Relaxed point defects in La3BiO2S4 (P21/m)

Each is one defect in a periodic cell, named by the atoms that it adds and removes. Nearby atoms may have rearranged, and its site needn't be the most stable one. Unless it was free, the lattice is the bulk crystal's, which may come from another functional.

One S vacancy (Bi8La24O16S31), relaxed in r2SCAN+rVV10:
79
Lattice="7.1338 -8.1969 0.0071 7.1338 8.1969 0.0071 11.9078 0 16.2673" pbc="T T T"
O 7.71 -5.126 0.901
O 4.197 -3.069 0.879
O 11.331 -3.079 0.886
O 7.704 -1.009 0.896
O 4.174 1.025 0.9
O 11.332 1.025 0.869
O 7.704 3.058 0.896
O 7.71 7.176 0.901
La 10.097 -5.109 1.52
La 6.556 -3.072 1.532
La 2.963 -1.039 1.513
La 10.109 -1.024 1.504
La 6.543 1.025 1.523
La 13.669 1.025 1.518
La 10.109 3.073 1.504
La 6.556 5.121 1.532
S 8.993 -3.021 3.373
S 9.026 1.025 3.438
S 8.993 5.07 3.373
S 8.928 -7.172 3.454
S 5.28 -1.025 3.452
S 12.409 -1.013 3.456
S 5.28 3.074 3.452
S 12.409 3.062 3.456
La 11.251 1.025 5.247
La 11.305 -7.172 5.321
La 11.244 -3.095 5.304
Bi 7.754 -1.074 5.339
Bi 7.754 3.123 5.339
La 11.244 5.145 5.304
Bi 14.848 -0.828 5.375
Bi 14.848 2.877 5.375
S 13.751 -3.023 6.635
S 13.751 5.072 6.635
S 9.943 -5.175 6.681
S 10.005 -1.004 6.662
S 17.077 -0.972 6.688
S 6.652 1.025 6.665
S 10.005 3.053 6.662
S 12.41 -5.123 9.588
S 16.191 -3.074 9.611
S 12.424 -1.003 9.588
S 19.544 -1.025 9.595
S 9.062 1.025 9.616
S 16.169 1.025 9.614
S 12.424 3.052 9.588
S 16.191 5.123 9.611
Bi 11.281 -3.073 10.924
Bi 18.415 -3.075 10.931
Bi 11.286 1.025 10.947
Bi 18.413 1.025 10.927
La 14.896 -5.123 10.992
La 14.9 -1.028 11.005
La 14.9 3.077 11.005
La 14.896 7.172 10.992
S 13.76 -3.074 12.835
S 20.893 -3.074 12.842
S 13.766 1.025 12.842
S 20.885 1.025 12.835
S 17.205 -5.117 12.871
S 17.21 -1.029 12.87
S 17.21 3.078 12.87
S 17.205 7.166 12.871
La 19.634 -5.121 14.775
La 16.082 -3.073 14.782
La 12.5 -1.026 14.768
La 19.631 -1.024 14.774
La 16.074 1.025 14.792
La 23.21 1.025 14.776
La 19.631 3.073 14.774
La 16.082 5.123 14.782
O 18.474 -7.172 15.384
O 18.479 -3.073 15.398
O 14.861 -1.026 15.408
O 21.992 -1.028 15.396
O 18.457 1.025 15.396
O 14.861 3.076 15.408
O 21.992 3.077 15.396
O 18.479 5.123 15.398
